Relaxed structures: Cmcm NbB(010) on F-43m BN(110)

7 cells of NbB(010) on 8 of BN(110), with [101] along [1-1-2]; the film is strained by +4.5% and −3.2% in the plane and +0.0% along its normal. The learned potential PET-MAD placed the film on the substrate, for up to three pairs of terminations. DFT then relaxed up to 6 Å on each side of the interface, with the rest of the substrate held and the rest of the film rigid, and the same atoms of each slab alone.

The interface (130 B, 88 N and 42 Nb atoms), relaxed in r2SCAN+rVV10:
260
Lattice="2.5531 3.6106 0 -12.7653 10.8317 0 0 0 40.32" pbc="T T F"
N -1.277 2.765 7.213
N 1.276 2.765 7.213
N -6.383 6.375 7.213
N -3.83 6.375 7.213
N -1.277 6.375 7.213
N -11.489 9.986 7.213
N -8.936 9.986 7.213
N -6.383 9.986 7.213
B -2.554 3.421 7.432
B 0 3.421 7.432
B -7.66 7.031 7.432
B -5.107 7.031 7.432
B -2.554 7.031 7.432
B -10.213 10.642 7.432
B -7.66 10.642 7.432
B -10.213 14.253 7.432
B -1.277 1.801 8.436
B -3.83 5.412 8.436
B -1.277 5.412 8.436
B -8.936 9.022 8.436
B -6.383 9.022 8.436
B -3.83 9.022 8.436
B -11.489 12.633 8.436
B -8.936 12.633 8.436
N 0 0.923 8.454
N -5.106 4.534 8.454
N -2.553 4.534 8.454
N 0 4.534 8.454
N -7.659 8.144 8.454
N -5.106 8.144 8.454
N -10.213 11.755 8.454
N -7.66 11.755 8.454
N -1.277 2.706 9.761
N 1.276 2.706 9.761
B -2.553 3.607 9.777
B 0 3.607 9.777
N -6.383 6.317 9.761
N -3.83 6.317 9.761
N -1.277 6.317 9.761
B -7.659 7.217 9.777
B -5.106 7.217 9.777
B -2.553 7.217 9.777
N -11.489 9.928 9.761
N -8.936 9.928 9.761
N -6.383 9.928 9.761
B -10.212 10.828 9.777
B -7.659 10.828 9.777
B -10.212 14.439 9.777
N 0 0.903 11.029
B -1.276 1.805 11.029
B 1.277 1.805 11.029
N -5.106 4.513 11.029
N -2.553 4.513 11.029
N 0 4.513 11.029
B -6.383 5.416 11.029
B -3.83 5.416 11.029
B -1.276 5.416 11.029
N -7.659 8.124 11.029
N -5.106 8.124 11.029
B -8.936 9.026 11.029
B -6.383 9.026 11.029
N -10.212 11.734 11.029
N -7.659 11.734 11.029
B -8.936 12.637 11.029
B 0 0 12.306
N -1.276 2.708 12.306
N 1.277 2.708 12.306
B -2.553 3.611 12.306
B 0 3.611 12.306
N -6.383 6.319 12.306
N -3.83 6.319 12.306
N -1.276 6.319 12.306
B -7.659 7.221 12.306
B -5.106 7.221 12.306
B -2.553 7.221 12.306
N -11.489 9.929 12.306
N -8.936 9.929 12.306
N -6.383 9.929 12.306
B -10.212 10.832 12.306
B -7.659 10.832 12.306
N 0 0.903 13.582
B -1.276 1.805 13.582
B 1.277 1.805 13.582
N -5.106 4.513 13.582
N -2.553 4.513 13.582
N 0 4.513 13.582
B -6.383 5.416 13.582
B -3.83 5.416 13.582
B -1.276 5.416 13.582
N -7.659 8.124 13.582
N -5.106 8.124 13.582
B -8.936 9.026 13.582
B -6.383 9.026 13.582
N -10.212 11.734 13.582
N -7.659 11.734 13.582
B -8.936 12.637 13.582
B 0 0 14.859
N -1.276 2.708 14.859
N 1.277 2.708 14.859
B -2.553 3.611 14.859
B 0 3.611 14.859
N -6.383 6.319 14.859
N -3.83 6.319 14.859
N -1.276 6.319 14.859
B -7.659 7.221 14.859
B -5.106 7.221 14.859
B -2.553 7.221 14.859
N -11.489 9.929 14.859
N -8.936 9.929 14.859
N -6.383 9.929 14.859
B -10.212 10.832 14.859
B -7.659 10.832 14.859
N 0 0.903 16.135
B -1.276 1.805 16.135
B 1.277 1.805 16.135
N -5.106 4.513 16.135
N -2.553 4.513 16.135
N 0 4.513 16.135
B -6.383 5.416 16.135
B -3.83 5.416 16.135
B -1.276 5.416 16.135
N -7.659 8.124 16.135
N -5.106 8.124 16.135
B -8.936 9.026 16.135
B -6.383 9.026 16.135
N -10.212 11.734 16.135
N -7.659 11.734 16.135
B -8.936 12.637 16.135
N -1.279 2.712 17.383
N 1.275 2.716 17.378
B -2.553 3.614 17.405
B -0.003 3.604 17.375
N -6.371 6.334 17.437
N -3.823 6.316 17.408
N -1.274 6.326 17.398
B -7.659 7.221 17.435
B -5.085 7.226 17.418
B -2.555 7.22 17.416
N -11.49 9.931 17.41
N -8.948 9.91 17.42
N -6.383 9.926 17.438
B -10.212 10.825 17.394
B -7.675 10.814 17.429
B -10.21 14.437 17.373
N -0.004 0.943 18.633
B -1.274 1.798 18.644
B 1.275 1.804 18.646
N -5.102 4.526 18.7
N -2.535 4.52 18.685
N 0.003 4.535 18.677
B -6.35 5.42 18.71
B -3.81 5.388 18.703
B -1.279 5.427 18.693
N -7.666 8.109 18.741
N -5.07 8.15 18.724
B -8.978 8.981 18.744
B -6.386 9.01 18.744
N -7.697 11.71 18.73
N -10.231 11.769 18.654
B -8.956 12.632 18.725
B 0.011 3.476 19.728
B -10.241 14.396 19.731
N -1.249 2.725 19.847
B -10.289 10.805 19.796
N 1.275 2.76 19.85
B -2.525 3.547 19.909
N -3.783 6.249 19.949
N -1.248 6.334 19.912
B -4.998 7.156 19.914
N -9.044 9.927 19.945
N -11.563 10.036 19.944
B -7.76 10.699 19.936
B -7.648 7.142 19.989
B -2.532 7.159 19.951
N -6.303 6.396 20.079
N -6.395 9.907 20.063
Nb -2.217 5.654 21.807
Nb -6.174 8.083 21.839
Nb -1.356 2.446 21.948
Nb -5.451 5.126 21.855
Nb -6.656 11.138 21.939
Nb -10.669 13.575 21.889
Nb -9.875 10.512 21.967
B 0.721 1.044 22.729
B -3.39 3.756 22.735
B -0.046 4.225 22.69
B -7.339 6.269 22.844
B -4.105 6.854 22.781
B -8.721 12.389 22.826
B -8.006 9.344 22.865
B 0.329 2.632 23.645
B -0.451 5.778 23.644
B -3.744 5.267 23.684
B -4.45 8.347 23.714
B -11.651 10.361 23.696
B -7.661 7.819 23.779
B -8.354 10.899 23.772
Nb -0.941 0.828 24.429
Nb -1.712 3.967 24.423
Nb -5.688 6.527 24.505
Nb -2.433 7.061 24.454
Nb -9.684 9.111 24.54
Nb -6.392 9.624 24.536
Nb -10.425 12.182 24.475
Nb 0.326 2.659 26.303
Nb -3.687 5.246 26.321
Nb -0.402 5.761 26.307
Nb -7.684 7.814 26.35
Nb -4.409 8.335 26.338
Nb -11.699 10.393 26.328
Nb -8.412 10.907 26.344
B -0.944 0.853 27.076
B -1.673 3.948 27.076
B -5.685 6.527 27.076
B -2.403 7.043 27.076
B -9.697 9.106 27.076
B -6.415 9.622 27.076
B -10.427 12.201 27.076
B -1.309 2.401 28.101
B 1.973 2.917 28.101
B -5.321 4.98 28.101
B -2.039 5.496 28.101
B -6.051 8.075 28.101
B -10.063 10.654 28.101
B -6.78 11.17 28.101
Nb 0.695 1.113 28.855
Nb -3.317 3.692 28.855
Nb -0.034 4.208 28.855
Nb -7.329 6.271 28.855
Nb -4.046 6.787 28.855
Nb -8.058 9.366 28.855
Nb -8.788 12.461 28.855
Nb -1.309 2.401 30.667
Nb 1.974 2.917 30.667
Nb -5.321 4.98 30.667
Nb -2.038 5.496 30.667
Nb -6.05 8.075 30.667
Nb -10.062 10.654 30.667
Nb -6.779 11.17 30.667
B 0.696 1.112 31.427
B -3.316 3.691 31.427
B -0.033 4.207 31.427
B -7.328 6.27 31.427
B -4.045 6.786 31.427
B -8.057 9.365 31.427
B -8.787 12.46 31.427
B 0.331 2.657 32.403
B -3.681 5.236 32.403
B -0.398 5.752 32.403
B -7.693 7.815 32.403
B -4.41 8.331 32.403
B -11.705 10.394 32.403
B -8.422 10.91 32.403
Nb -0.945 0.852 33.141
Nb -1.674 3.946 33.141
Nb -5.686 6.525 33.141
Nb -2.403 7.041 33.141
Nb -9.698 9.104 33.141
Nb -6.415 9.62 33.141
Nb -10.427 12.199 33.141

The strained slab of Cmcm NbB(010) alone (42 B and 42 Nb atoms), relaxed in r2SCAN+rVV10:
84
Lattice="2.5531 3.6106 0 -12.7653 10.8317 0 0 0 25.6" pbc="T T F"
Nb -1.386 2.428 7.207
Nb 1.897 2.944 7.207
Nb -5.398 5.007 7.207
Nb -2.115 5.523 7.207
Nb -6.127 8.102 7.207
Nb -10.139 10.681 7.207
Nb -6.857 11.197 7.207
B 0.62 1.139 7.951
B -3.392 3.718 7.951
B -0.109 4.234 7.951
B -7.404 6.297 7.951
B -4.121 6.813 7.951
B -8.133 9.392 7.951
B -8.863 12.486 7.951
B 0.255 2.686 8.904
B -3.757 5.265 8.904
B -0.474 5.781 8.904
B -7.769 7.844 8.904
B -4.486 8.36 8.904
B -11.781 10.423 8.904
B -8.498 10.939 8.904
Nb -1.021 0.881 9.685
Nb -1.751 3.976 9.685
Nb -5.763 6.555 9.685
Nb -2.48 7.071 9.685
Nb -9.775 9.134 9.685
Nb -6.492 9.649 9.685
Nb -10.504 12.229 9.685
Nb 0.255 2.686 11.546
Nb -3.757 5.265 11.546
Nb -0.474 5.781 11.546
Nb -7.769 7.844 11.546
Nb -4.486 8.36 11.546
Nb -11.781 10.423 11.546
Nb -8.498 10.939 11.546
B -1.021 0.88 12.288
B -1.75 3.975 12.288
B -5.762 6.554 12.288
B -2.48 7.07 12.288
B -9.774 9.133 12.288
B -6.492 9.649 12.288
B -10.504 12.228 12.288
B -1.386 2.428 13.313
B 1.896 2.944 13.313
B -5.398 5.007 13.313
B -2.116 5.523 13.313
B -6.128 8.102 13.313
B -10.14 10.681 13.313
B -6.857 11.197 13.313
Nb 0.618 1.14 14.068
Nb -3.394 3.719 14.068
Nb -0.111 4.235 14.068
Nb -7.406 6.298 14.068
Nb -4.123 6.814 14.068
Nb -8.135 9.393 14.068
Nb -8.865 12.488 14.068
Nb -1.385 2.428 15.88
Nb 1.897 2.944 15.88
Nb -5.397 5.007 15.88
Nb -2.115 5.523 15.88
Nb -6.127 8.102 15.88
Nb -10.139 10.681 15.88
Nb -6.856 11.197 15.88
B 0.619 1.139 16.64
B -3.392 3.718 16.64
B -0.11 4.234 16.64
B -7.405 6.297 16.64
B -4.122 6.813 16.64
B -8.134 9.392 16.64
B -8.863 12.487 16.64
B 0.254 2.684 17.616
B -3.758 5.263 17.616
B -0.475 5.779 17.616
B -7.77 7.842 17.616
B -4.487 8.358 17.616
B -11.782 10.421 17.616
B -8.499 10.937 17.616
Nb -1.022 0.879 18.353
Nb -1.751 3.973 18.353
Nb -5.763 6.552 18.353
Nb -2.48 7.068 18.353
Nb -9.775 9.131 18.353
Nb -6.492 9.647 18.353
Nb -10.504 12.226 18.353
